Relaxed structures from a DFT study of Zn on Cu's site at the extrinsic stacking fault on (111) in Cu (Fm-3m)

They can include metastable forms and reference structures, such as a clean host or a free molecule. Learned potentials proposed many of the starting structures, and made any amorphous part.

A guest at one site (Cu155Zn), relaxed in r2SCAN:
156
Lattice="7.5852 -4.3793 0 0 8.7586 0 0 0 26.8477" pbc="T T T"
Cu 5.057 -2.92 2.058
Cu 1.264 -0.73 2.058
Cu 3.793 -0.73 2.058
Cu 6.321 -0.73 2.057
Cu 0 1.46 2.058
Cu 2.528 1.46 2.057
Cu 5.057 1.46 2.058
Cu 1.264 3.649 2.058
Cu 3.792 3.649 2.058
Cu 6.321 3.649 2.057
Cu 0 5.839 2.058
Cu 2.528 5.839 2.057
Cu 6.321 -3.649 4.121
Cu 2.528 -1.46 4.12
Cu 5.057 -1.46 4.121
Cu 1.264 0.73 4.121
Cu 3.793 0.73 4.121
Cu 6.321 0.73 4.121
Cu 0 2.92 4.12
Cu 2.528 2.919 4.121
Cu 5.057 2.92 4.12
Cu 1.264 5.109 4.121
Cu 3.792 5.109 4.121
Cu 0 7.299 4.121
Cu 3.792 -2.19 6.183
Cu 6.321 -2.189 6.183
Cu 0.001 0 6.184
Cu 2.528 0 6.184
Cu 5.056 0 6.184
Cu 1.264 2.19 6.184
Cu 3.793 2.19 6.184
Cu 6.321 2.19 6.183
Cu -0.001 4.379 6.183
Cu 2.528 4.379 6.184
Cu 5.057 4.379 6.183
Cu 1.264 6.568 6.183
Cu 5.057 -2.92 8.246
Cu 7.584 -2.919 8.245
Cu 3.792 -0.732 8.245
Cu 6.32 -0.729 8.246
Cu 2.528 1.46 8.244
Cu 5.058 1.461 8.245
Cu 1.263 3.65 8.245
Cu 3.794 3.65 8.245
Cu 6.322 3.65 8.246
Cu 0 5.839 8.246
Cu 2.528 5.838 8.246
Cu 1.264 8.027 8.245
Cu 2.528 -1.459 10.315
Cu 5.06 -1.461 10.317
Cu 1.256 0.725 10.306
Cu 3.8 0.725 10.306
Cu 6.324 0.728 10.317
Cu 0.001 2.919 10.315
Cu 2.528 2.929 10.306
Cu 5.056 2.919 10.315
Cu 7.582 2.918 10.317
Cu 1.265 5.113 10.317
Cu 3.792 5.113 10.317
Cu 6.318 5.107 10.317
Cu 5.057 -2.92 12.387
Cu 7.572 -2.92 12.387
Cu 3.799 -0.742 12.387
Cu 6.321 -0.73 12.387
Zn 2.528 1.46 12.387
Cu 5.07 1.46 12.387
Cu 6.321 3.649 12.387
Cu 1.257 3.661 12.387
Cu 3.799 3.661 12.387
Cu 0 5.839 12.387
Cu 2.528 5.839 12.387
Cu 1.257 8.017 12.387
Cu 6.318 -2.188 14.456
Cu 0.001 0.001 14.458
Cu 2.528 -0.009 14.467
Cu 5.056 0.001 14.458
Cu 7.582 0.002 14.456
Cu 1.256 2.194 14.467
Cu 3.8 2.194 14.467
Cu 6.324 2.192 14.456
Cu 2.528 4.378 14.458
Cu 5.06 4.381 14.456
Cu 1.265 6.565 14.456
Cu 3.792 6.565 14.456
Cu 5.057 -2.92 16.527
Cu 7.584 -2.921 16.528
Cu 3.794 -0.731 16.528
Cu 6.322 -0.731 16.527
Cu 2.528 1.46 16.529
Cu 5.058 1.459 16.528
Cu 6.32 3.649 16.527
Cu 1.264 3.651 16.528
Cu 3.792 3.651 16.528
Cu 0 5.839 16.527
Cu 2.528 5.84 16.527
Cu 1.263 8.028 16.528
Cu 6.321 -3.65 18.59
Cu 2.528 -1.459 18.589
Cu 5.057 -1.46 18.59
Cu 1.264 0.73 18.59
Cu 3.793 0.73 18.59
Cu 6.321 0.729 18.59
Cu 0.001 2.919 18.589
Cu 2.528 2.92 18.59
Cu 5.056 2.919 18.589
Cu 1.264 5.11 18.59
Cu 3.792 5.11 18.59
Cu -0.001 7.299 18.59
Cu 3.792 -2.19 20.652
Cu 6.321 -2.19 20.652
Cu 0 0 20.653
Cu 2.528 0 20.652
Cu 5.057 0 20.653
Cu 1.264 2.19 20.652
Cu 3.793 2.19 20.652
Cu 6.321 2.19 20.652
Cu 0 4.379 20.652
Cu 2.528 4.379 20.653
Cu 5.057 4.379 20.652
Cu 1.264 6.569 20.652
Cu 5.057 -2.92 22.715
Cu 1.264 -0.73 22.715
Cu 3.792 -0.73 22.715
Cu 6.321 -0.73 22.716
Cu 0 1.46 22.715
Cu 2.528 1.46 22.716
Cu 5.057 1.46 22.715
Cu 1.264 3.649 22.715
Cu 3.793 3.649 22.715
Cu 6.321 3.649 22.716
Cu 0 5.839 22.715
Cu 2.528 5.839 22.716
Cu 6.321 -3.649 24.779
Cu 2.528 -1.46 24.779
Cu 5.057 -1.46 24.779
Cu 1.264 0.73 24.779
Cu 3.793 0.73 24.779
Cu 6.321 0.73 24.779
Cu 0 2.92 24.779
Cu 2.528 2.92 24.779
Cu 5.057 2.92 24.779
Cu 1.264 5.109 24.779
Cu 3.793 5.109 24.779
Cu 0 7.299 24.779
Cu 3.793 -2.19 26.842
Cu 6.321 -2.19 26.842
Cu 0 0 26.842
Cu 2.528 0 26.842
Cu 5.057 0 26.842
Cu 1.264 2.19 26.842
Cu 3.793 2.19 26.842
Cu 6.321 2.19 26.842
Cu 0 4.379 26.842
Cu 2.528 4.379 26.842
Cu 5.057 4.379 26.842
Cu 1.264 6.569 26.842

A guest at one site (Cu155Zn), relaxed in r2SCAN:
156
Lattice="7.5852 -4.3793 0 0 8.7586 0 0 0 26.8477" pbc="T T T"
Cu 5.057 -2.919 2.057
Cu 1.264 -0.73 2.056
Cu 3.792 -0.73 2.056
Cu 6.321 -0.73 2.057
Cu 0 1.46 2.056
Cu 2.529 1.46 2.056
Cu 5.057 1.46 2.057
Cu 1.264 3.649 2.056
Cu 3.793 3.649 2.057
Cu 6.321 3.65 2.056
Cu 0 5.839 2.057
Cu 2.528 5.839 2.057
Cu 6.321 -3.649 4.119
Cu 2.528 -1.46 4.119
Cu 5.056 -1.459 4.119
Cu 1.264 0.73 4.118
Cu 3.792 0.73 4.119
Cu 6.321 0.73 4.12
Cu 0 2.919 4.119
Cu 2.529 2.919 4.119
Cu 5.058 2.92 4.119
Cu 1.264 5.108 4.119
Cu 3.793 5.109 4.12
Cu 0 7.299 4.119
Cu 3.791 -2.189 6.184
Cu 6.318 -2.188 6.181
Cu 0 0 6.182
Cu 2.528 0 6.182
Cu 5.056 0.001 6.184
Cu 1.264 2.189 6.182
Cu 3.796 2.192 6.181
Cu 6.323 2.19 6.184
Cu -0.001 4.378 6.184
Cu 2.529 4.378 6.184
Cu 5.058 4.381 6.184
Cu 1.264 6.565 6.181
Cu 5.054 -2.918 8.247
Cu 7.578 -2.915 8.238
Cu 3.793 -0.73 8.247
Cu 6.318 -0.728 8.247
Cu 2.536 1.464 8.238
Cu 5.06 1.461 8.247
Cu 1.264 3.65 8.247
Cu 6.321 3.649 8.247
Cu 3.795 3.651 8.247
Cu 0 5.836 8.247
Cu 2.528 5.836 8.247
Cu 1.264 8.02 8.238
Cu 5.058 -1.461 10.319
Cu 7.579 -1.449 10.319
Zn 1.264 0.73 10.318
Cu 3.805 0.73 10.319
Cu 6.321 0.73 10.319
Cu 2.535 2.931 10.319
Cu 5.055 2.919 10.319
Cu 7.579 2.909 10.319
Cu 1.264 5.111 10.319
Cu 3.793 5.109 10.319
Cu 6.308 5.109 10.319
Cu 2.535 7.288 10.319
Cu 5.054 -2.918 12.39
Cu 7.578 -2.915 12.398
Cu 3.793 -0.73 12.39
Cu 6.318 -0.728 12.39
Cu 2.536 1.464 12.398
Cu 5.06 1.461 12.39
Cu 1.264 3.65 12.39
Cu 6.321 3.649 12.39
Cu 3.795 3.651 12.39
Cu 0 5.836 12.39
Cu 2.528 5.836 12.39
Cu 1.264 8.02 12.398
Cu 6.318 -2.188 14.46
Cu 0 0 14.459
Cu 2.528 0 14.459
Cu 5.056 0.001 14.458
Cu 7.584 -0.002 14.458
Cu 1.264 2.189 14.459
Cu 3.796 2.191 14.46
Cu 6.323 2.19 14.458
Cu 2.529 4.378 14.458
Cu 5.058 4.381 14.458
Cu 1.264 6.565 14.46
Cu 3.791 6.569 14.458
Cu 5.056 -2.92 16.527
Cu 1.264 -0.731 16.526
Cu 3.793 -0.73 16.526
Cu 6.321 -0.729 16.527
Cu -0.001 1.46 16.526
Cu 2.529 1.46 16.526
Cu 5.057 1.46 16.527
Cu 1.264 3.649 16.526
Cu 3.793 3.65 16.527
Cu 6.321 3.649 16.526
Cu 0 5.839 16.527
Cu 2.529 5.839 16.527
Cu 6.321 -3.649 18.589
Cu 2.528 -1.46 18.589
Cu 5.057 -1.46 18.588
Cu 1.264 0.73 18.587
Cu 3.793 0.73 18.589
Cu 6.321 0.73 18.589
Cu 0 2.92 18.589
Cu 2.528 2.92 18.589
Cu 5.057 2.92 18.588
Cu 1.264 5.109 18.588
Cu 3.793 5.109 18.589
Cu 0 7.299 18.589
Cu 3.793 -2.19 20.652
Cu 6.321 -2.19 20.652
Cu 0 0 20.651
Cu 2.528 0 20.651
Cu 5.057 0 20.652
Cu 1.264 2.19 20.651
Cu 3.793 2.19 20.652
Cu 6.321 2.19 20.652
Cu 0 4.379 20.652
Cu 2.528 4.379 20.652
Cu 5.057 4.379 20.652
Cu 1.264 6.569 20.652
Cu 5.057 -2.92 22.714
Cu 1.264 -0.73 22.714
Cu 3.792 -0.73 22.714
Cu 6.321 -0.73 22.714
Cu 0 1.46 22.714
Cu 2.528 1.46 22.714
Cu 5.057 1.46 22.714
Cu 1.264 3.649 22.714
Cu 3.793 3.649 22.714
Cu 6.321 3.65 22.714
Cu 0 5.839 22.714
Cu 2.528 5.839 22.714
Cu 6.321 -3.649 24.778
Cu 2.528 -1.46 24.778
Cu 5.057 -1.46 24.778
Cu 1.264 0.73 24.777
Cu 3.793 0.73 24.778
Cu 6.321 0.73 24.778
Cu 0 2.92 24.778
Cu 2.528 2.92 24.778
Cu 5.057 2.92 24.778
Cu 1.264 5.109 24.778
Cu 3.793 5.109 24.778
Cu 0 7.299 24.778
Cu 3.793 -2.19 26.841
Cu 6.321 -2.19 26.841
Cu 0 0 26.841
Cu 2.528 0 26.841
Cu 5.057 0 26.841
Cu 1.264 2.19 26.841
Cu 3.793 2.19 26.841
Cu 6.321 2.19 26.841
Cu 0 4.379 26.841
Cu 2.528 4.379 26.841
Cu 5.057 4.379 26.841
Cu 1.264 6.569 26.841

A guest at one site (Cu155Zn), relaxed in r2SCAN:
156
Lattice="7.5852 -4.3793 0 0 8.7586 0 0 0 26.8477" pbc="T T T"
Cu 5.057 -2.92 2.056
Cu 1.264 -0.73 2.055
Cu 3.792 -0.73 2.055
Cu 6.32 -0.729 2.055
Cu 0 1.46 2.055
Cu 2.528 1.46 2.053
Cu 5.057 1.46 2.055
Cu 1.264 3.649 2.055
Cu 3.793 3.649 2.055
Cu 6.322 3.65 2.055
Cu 0 5.839 2.056
Cu 2.528 5.838 2.055
Cu 6.322 -3.648 4.12
Cu 5.055 -1.46 4.12
Cu 7.582 -1.458 4.116
Cu 1.265 0.73 4.116
Cu 3.792 0.73 4.116
Cu 6.32 0.731 4.12
Cu 2.528 2.919 4.116
Cu 5.06 2.921 4.116
Cu 1.263 5.108 4.12
Cu 3.793 5.108 4.12
Cu 0.002 7.299 4.12
Cu 2.528 7.295 4.116
Cu 6.318 -2.188 6.184
Cu 0.001 0 6.183
Cu 2.528 -0.008 6.174
Cu 5.056 0 6.183
Cu 7.582 0.001 6.184
Cu 1.257 2.194 6.174
Cu 3.8 2.194 6.174
Cu 6.324 2.192 6.184
Cu 2.528 4.379 6.183
Cu 5.06 4.381 6.184
Cu 1.265 6.565 6.184
Cu 3.792 6.565 6.184
Cu 7.572 -2.92 8.25
Cu 3.799 -0.741 8.25
Cu 5.07 1.46 8.25
Cu 1.258 3.661 8.25
Cu 3.799 3.661 8.25
Cu 1.257 8.017 8.25
Cu 5.057 -2.92 8.25
Cu 6.321 -0.73 8.25
Zn 2.528 1.46 8.253
Cu 6.321 3.649 8.25
Cu 0 5.839 8.25
Cu 2.528 5.839 8.25
Cu 2.528 -1.459 10.324
Cu 5.06 -1.461 10.322
Cu 1.256 0.725 10.334
Cu 3.801 0.725 10.334
Cu 6.324 0.728 10.322
Cu 0.001 2.919 10.324
Cu 2.528 2.929 10.334
Cu 5.056 2.919 10.324
Cu 7.582 2.918 10.322
Cu 1.264 5.113 10.322
Cu 3.792 5.113 10.322
Cu 6.318 5.107 10.322
Cu 5.057 -2.92 12.391
Cu 7.584 -2.918 12.392
Cu 3.792 -0.732 12.392
Cu 6.32 -0.729 12.391
Cu 2.528 1.46 12.394
Cu 5.058 1.461 12.392
Cu 1.262 3.65 12.392
Cu 3.794 3.65 12.392
Cu 6.322 3.65 12.391
Cu 0 5.839 12.391
Cu 2.528 5.838 12.391
Cu 1.264 8.027 12.392
Cu 3.792 -2.19 14.458
Cu 6.32 -2.189 14.458
Cu 0.001 0 14.458
Cu 2.528 0 14.458
Cu 5.056 0 14.458
Cu 1.264 2.19 14.458
Cu 3.793 2.19 14.458
Cu 6.322 2.19 14.458
Cu -0.001 4.379 14.458
Cu 2.528 4.378 14.458
Cu 5.058 4.379 14.458
Cu 1.264 6.568 14.458
Cu 5.057 -2.92 16.526
Cu 1.264 -0.73 16.526
Cu 3.793 -0.73 16.526
Cu 6.32 -0.73 16.526
Cu 0 1.46 16.526
Cu 2.528 1.46 16.525
Cu 5.057 1.46 16.526
Cu 1.264 3.649 16.526
Cu 3.793 3.649 16.526
Cu 6.321 3.65 16.526
Cu 0 5.839 16.526
Cu 2.528 5.839 16.526
Cu 6.321 -3.649 18.588
Cu 2.528 -1.46 18.587
Cu 5.057 -1.46 18.588
Cu 1.264 0.73 18.587
Cu 3.793 0.73 18.587
Cu 6.321 0.73 18.588
Cu 0 2.92 18.587
Cu 2.528 2.919 18.587
Cu 5.057 2.92 18.587
Cu 1.264 5.109 18.588
Cu 3.793 5.109 18.588
Cu 0 7.299 18.588
Cu 3.793 -2.19 20.651
Cu 6.321 -2.19 20.651
Cu 0 0 20.651
Cu 2.528 0 20.65
Cu 5.057 0 20.651
Cu 1.264 2.19 20.65
Cu 3.793 2.19 20.65
Cu 6.321 2.19 20.651
Cu 0 4.379 20.651
Cu 2.528 4.379 20.651
Cu 5.057 4.379 20.651
Cu 1.264 6.569 20.651
Cu 5.057 -2.92 22.713
Cu 1.264 -0.73 22.713
Cu 3.793 -0.73 22.713
Cu 6.321 -0.73 22.713
Cu 0 1.46 22.713
Cu 2.528 1.46 22.713
Cu 5.057 1.46 22.713
Cu 1.264 3.649 22.713
Cu 3.792 3.649 22.713
Cu 6.321 3.649 22.713
Cu 0 5.839 22.713
Cu 2.528 5.839 22.713
Cu 6.321 -3.649 24.777
Cu 2.528 -1.46 24.776
Cu 5.057 -1.46 24.777
Cu 1.264 0.73 24.776
Cu 3.792 0.73 24.776
Cu 6.321 0.73 24.777
Cu 0 2.92 24.776
Cu 2.528 2.919 24.776
Cu 5.057 2.92 24.776
Cu 1.264 5.109 24.777
Cu 3.793 5.109 24.777
Cu 0 7.299 24.777
Cu 3.792 -2.19 26.84
Cu 6.321 -2.189 26.84
Cu 0 0 26.839
Cu 2.528 0 26.839
Cu 5.056 0 26.839
Cu 1.264 2.19 26.839
Cu 3.793 2.19 26.839
Cu 6.321 2.19 26.84
Cu 0 4.379 26.84
Cu 2.528 4.379 26.839
Cu 5.057 4.379 26.84
Cu 1.264 6.569 26.84

A guest at one site (Cu155Zn), relaxed in r2SCAN:
156
Lattice="7.5852 -4.3793 0 0 8.7586 0 0 0 26.8477" pbc="T T T"
Cu 5.057 -2.92 2.059
Cu 7.572 -2.92 2.059
Cu 3.799 -0.741 2.059
Cu 6.321 -0.73 2.059
Zn 2.528 1.46 2.059
Cu 5.07 1.46 2.059
Cu 6.321 3.649 2.059
Cu 1.258 3.661 2.059
Cu 3.799 3.661 2.059
Cu 0 5.839 2.059
Cu 2.528 5.839 2.059
Cu 1.258 8.018 2.059
Cu 2.528 -1.459 4.127
Cu 5.06 -1.461 4.126
Cu 1.257 0.726 4.138
Cu 3.8 0.726 4.138
Cu 6.324 0.728 4.126
Cu 0.001 2.919 4.127
Cu 2.528 2.928 4.138
Cu 5.056 2.919 4.127
Cu 7.582 2.918 4.126
Cu 1.265 5.112 4.126
Cu 3.792 5.112 4.126
Cu 6.318 5.107 4.126
Cu 3.793 -2.188 6.191
Cu 6.322 -2.191 6.191
Cu 2.528 0 6.195
Cu 5.06 -0.002 6.195
Cu 1.264 2.19 6.195
Cu 3.792 2.19 6.195
Cu 6.32 2.188 6.191
Cu 0.002 4.379 6.191
Cu 2.528 4.383 6.195
Cu 5.055 4.379 6.191
Cu 7.582 4.377 6.195
Cu 1.263 6.571 6.191
Cu 5.057 -2.92 8.254
Cu 1.264 -0.73 8.255
Cu 3.793 -0.73 8.255
Cu 6.322 -0.731 8.255
Cu 0 1.459 8.255
Cu 2.528 1.46 8.257
Cu 5.057 1.459 8.255
Cu 1.264 3.65 8.255
Cu 3.792 3.65 8.255
Cu 6.319 3.649 8.255
Cu 0 5.839 8.254
Cu 2.528 5.841 8.255
Cu 6.321 -3.65 10.322
Cu 2.528 -1.459 10.323
Cu 5.057 -1.46 10.322
Cu 1.264 0.73 10.323
Cu 3.793 0.73 10.323
Cu 6.321 0.73 10.322
Cu 0 2.919 10.323
Cu 2.528 2.92 10.323
Cu 5.056 2.919 10.323
Cu 1.264 5.11 10.322
Cu 3.792 5.11 10.322
Cu 0 7.299 10.322
Cu 5.057 -2.92 12.388
Cu 1.264 -0.73 12.389
Cu 3.793 -0.73 12.389
Cu 6.321 -0.73 12.389
Cu 0 1.46 12.389
Cu 2.528 1.46 12.389
Cu 5.057 1.46 12.389
Cu 1.264 3.65 12.389
Cu 3.793 3.65 12.389
Cu 6.321 3.649 12.389
Cu 0 5.839 12.388
Cu 2.528 5.839 12.389
Cu 3.793 -2.19 14.455
Cu 6.321 -2.19 14.455
Cu 0 0 14.455
Cu 2.528 0 14.455
Cu 5.057 0 14.455
Cu 1.264 2.19 14.455
Cu 3.793 2.19 14.455
Cu 6.321 2.19 14.455
Cu 0 4.379 14.455
Cu 2.528 4.379 14.455
Cu 5.057 4.379 14.455
Cu 1.264 6.569 14.455
Cu 5.057 -2.92 16.522
Cu 1.264 -0.73 16.522
Cu 3.793 -0.73 16.522
Cu 6.321 -0.73 16.522
Cu 0 1.46 16.522
Cu 2.528 1.46 16.522
Cu 5.057 1.46 16.522
Cu 1.264 3.649 16.522
Cu 3.793 3.649 16.522
Cu 6.321 3.649 16.522
Cu 0 5.839 16.522
Cu 2.528 5.839 16.522
Cu 6.321 -3.649 18.584
Cu 2.528 -1.46 18.584
Cu 5.057 -1.46 18.584
Cu 1.264 0.73 18.584
Cu 3.792 0.73 18.584
Cu 6.321 0.73 18.584
Cu 0 2.92 18.584
Cu 2.528 2.919 18.584
Cu 5.057 2.92 18.584
Cu 1.264 5.109 18.584
Cu 3.793 5.109 18.584
Cu 0 7.299 18.584
Cu 3.792 -2.19 20.647
Cu 6.321 -2.189 20.647
Cu 0 0 20.646
Cu 2.528 0 20.646
Cu 5.056 0 20.646
Cu 1.264 2.19 20.646
Cu 3.793 2.19 20.646
Cu 6.321 2.19 20.647
Cu 0 4.379 20.647
Cu 2.528 4.379 20.646
Cu 5.057 4.379 20.647
Cu 1.264 6.569 20.647
Cu 5.057 -2.92 22.71
Cu 1.265 -0.73 22.709
Cu 3.792 -0.73 22.709
Cu 6.32 -0.729 22.709
Cu 0 1.46 22.709
Cu 2.528 1.46 22.707
Cu 5.057 1.46 22.709
Cu 1.264 3.649 22.709
Cu 3.793 3.649 22.709
Cu 6.322 3.65 22.709
Cu 0 5.839 22.71
Cu 2.528 5.837 22.709
Cu 6.322 -3.648 24.774
Cu 5.055 -1.46 24.774
Cu 7.582 -1.458 24.77
Cu 1.264 0.73 24.77
Cu 3.792 0.73 24.77
Cu 6.32 0.731 24.774
Cu 2.528 2.919 24.77
Cu 5.06 2.921 24.77
Cu 1.263 5.107 24.774
Cu 3.793 5.107 24.774
Cu 0.002 7.299 24.774
Cu 2.528 7.295 24.77
Cu 6.318 -2.188 26.839
Cu 0.001 0.001 26.838
Cu 2.528 -0.009 26.827
Cu 5.056 0.001 26.838
Cu 7.582 0.001 26.839
Cu 1.257 2.194 26.827
Cu 3.8 2.194 26.827
Cu 6.324 2.192 26.839
Cu 2.528 4.378 26.838
Cu 5.06 4.381 26.839
Cu 1.265 6.566 26.839
Cu 3.792 6.566 26.839

A guest at one site (Cu155Zn), relaxed in r2SCAN:
156
Lattice="7.5852 -4.3793 0 0 8.7586 0 0 0 26.8477" pbc="T T T"
Cu 5.058 -2.92 2.063
Cu 1.272 -0.734 2.074
Cu 3.795 -0.732 2.062
Cu 6.321 -0.727 2.062
Cu 0 1.468 2.074
Cu 2.528 1.459 2.063
Cu 5.054 1.459 2.062
Cu 3.79 3.647 2.062
Cu 6.314 3.645 2.074
Cu 1.264 3.653 2.062
Cu 0 5.84 2.063
Cu 2.532 5.838 2.062
Cu 6.321 -3.65 4.131
Cu 2.532 -1.462 4.131
Cu 5.059 -1.46 4.127
Cu 1.264 0.73 4.131
Cu 3.791 0.728 4.127
Cu 6.32 0.732 4.127
Cu 0 2.923 4.131
Cu 2.527 2.919 4.127
Cu 5.053 2.918 4.131
Cu 1.265 5.111 4.127
Cu 3.794 5.108 4.127
Cu 0 7.299 4.131
Cu 3.794 -2.191 6.192
Cu 6.321 -2.189 6.192
Cu 0 0 6.194
Cu 2.529 0 6.192
Cu 5.057 0 6.191
Cu 1.264 2.19 6.192
Cu 3.791 2.189 6.192
Cu 6.321 2.19 6.192
Cu 0 4.381 6.192
Cu 2.528 4.379 6.191
Cu 5.057 4.379 6.192
Cu 1.265 6.569 6.192
Cu 5.057 -2.92 8.254
Cu 1.264 -0.73 8.254
Cu 3.793 -0.73 8.253
Cu 6.321 -0.73 8.253
Cu 0 1.46 8.254
Cu 2.528 1.46 8.254
Cu 5.056 1.46 8.253
Cu 1.264 3.65 8.253
Cu 3.792 3.649 8.253
Cu 6.321 3.649 8.254
Cu 0 5.839 8.254
Cu 2.529 5.839 8.253
Cu 6.321 -3.649 10.321
Cu 2.529 -1.46 10.321
Cu 5.057 -1.46 10.321
Cu 1.264 0.73 10.321
Cu 3.793 0.73 10.321
Cu 6.321 0.73 10.321
Cu 0 2.92 10.321
Cu 2.528 2.92 10.321
Cu 5.057 2.919 10.321
Cu 1.264 5.109 10.321
Cu 3.793 5.109 10.321
Cu 0 7.299 10.321
Cu 5.057 -2.92 12.387
Cu 1.264 -0.73 12.387
Cu 3.793 -0.73 12.387
Cu 6.321 -0.73 12.387
Cu 0 1.46 12.387
Cu 2.528 1.46 12.387
Cu 5.057 1.46 12.387
Cu 1.264 3.649 12.387
Cu 3.793 3.649 12.387
Cu 6.321 3.649 12.387
Cu 0 5.839 12.387
Cu 2.528 5.839 12.387
Cu 3.793 -2.19 14.453
Cu 6.321 -2.19 14.453
Cu 0 0 14.452
Cu 2.528 0 14.453
Cu 5.057 0 14.453
Cu 1.264 2.19 14.453
Cu 3.793 2.19 14.453
Cu 6.321 2.19 14.453
Cu 0 4.379 14.453
Cu 2.528 4.379 14.453
Cu 5.057 4.379 14.453
Cu 1.264 6.569 14.453
Cu 5.057 -2.919 16.521
Cu 1.264 -0.73 16.521
Cu 3.793 -0.73 16.521
Cu 6.321 -0.73 16.521
Cu 0 1.46 16.521
Cu 2.529 1.46 16.521
Cu 5.057 1.46 16.521
Cu 1.264 3.649 16.521
Cu 3.793 3.65 16.521
Cu 6.321 3.65 16.521
Cu 0 5.839 16.521
Cu 2.528 5.839 16.521
Cu 6.321 -3.649 18.582
Cu 2.528 -1.46 18.582
Cu 5.056 -1.46 18.583
Cu 1.264 0.73 18.582
Cu 3.793 0.73 18.583
Cu 6.321 0.73 18.583
Cu 0 2.919 18.582
Cu 2.529 2.92 18.583
Cu 5.057 2.92 18.582
Cu 1.264 5.109 18.583
Cu 3.792 5.109 18.583
Cu 0 7.299 18.582
Cu 3.791 -2.189 20.645
Cu 6.321 -2.19 20.645
Cu 0 0 20.643
Cu 2.529 0 20.645
Cu 5.057 0 20.646
Cu 1.265 2.19 20.645
Cu 3.794 2.191 20.645
Cu 6.321 2.189 20.645
Cu 0 4.378 20.645
Cu 2.528 4.379 20.646
Cu 5.057 4.38 20.645
Cu 1.264 6.569 20.645
Cu 5.053 -2.918 22.706
Cu 1.264 -0.73 22.706
Cu 3.791 -0.728 22.71
Cu 6.32 -0.732 22.71
Cu 0 1.459 22.706
Cu 2.532 1.462 22.706
Cu 5.059 1.46 22.71
Cu 1.265 3.648 22.71
Cu 6.321 3.65 22.706
Cu 3.794 3.651 22.71
Cu 0 5.835 22.706
Cu 2.527 5.839 22.71
Cu 6.314 -3.645 24.763
Cu 2.527 -1.459 24.774
Cu 5.054 -1.459 24.775
Cu 1.272 0.734 24.763
Cu 3.795 0.732 24.775
Cu 6.321 0.727 24.775
Cu 0 2.918 24.774
Cu 2.532 2.921 24.775
Cu 5.058 2.92 24.774
Cu 1.264 5.106 24.775
Cu 3.79 5.111 24.775
Cu 0 7.29 24.763
Cu 3.793 -2.19 26.842
Cu 6.315 -2.178 26.842
Zn 0 0 26.842
Cu 2.541 0 26.842
Cu 5.057 0 26.842
Cu 1.271 2.201 26.842
Cu 3.793 2.19 26.842
Cu 6.314 2.179 26.842
Cu 0 4.379 26.842
Cu 2.528 4.379 26.842
Cu 5.044 4.379 26.842
Cu 1.271 6.558 26.842
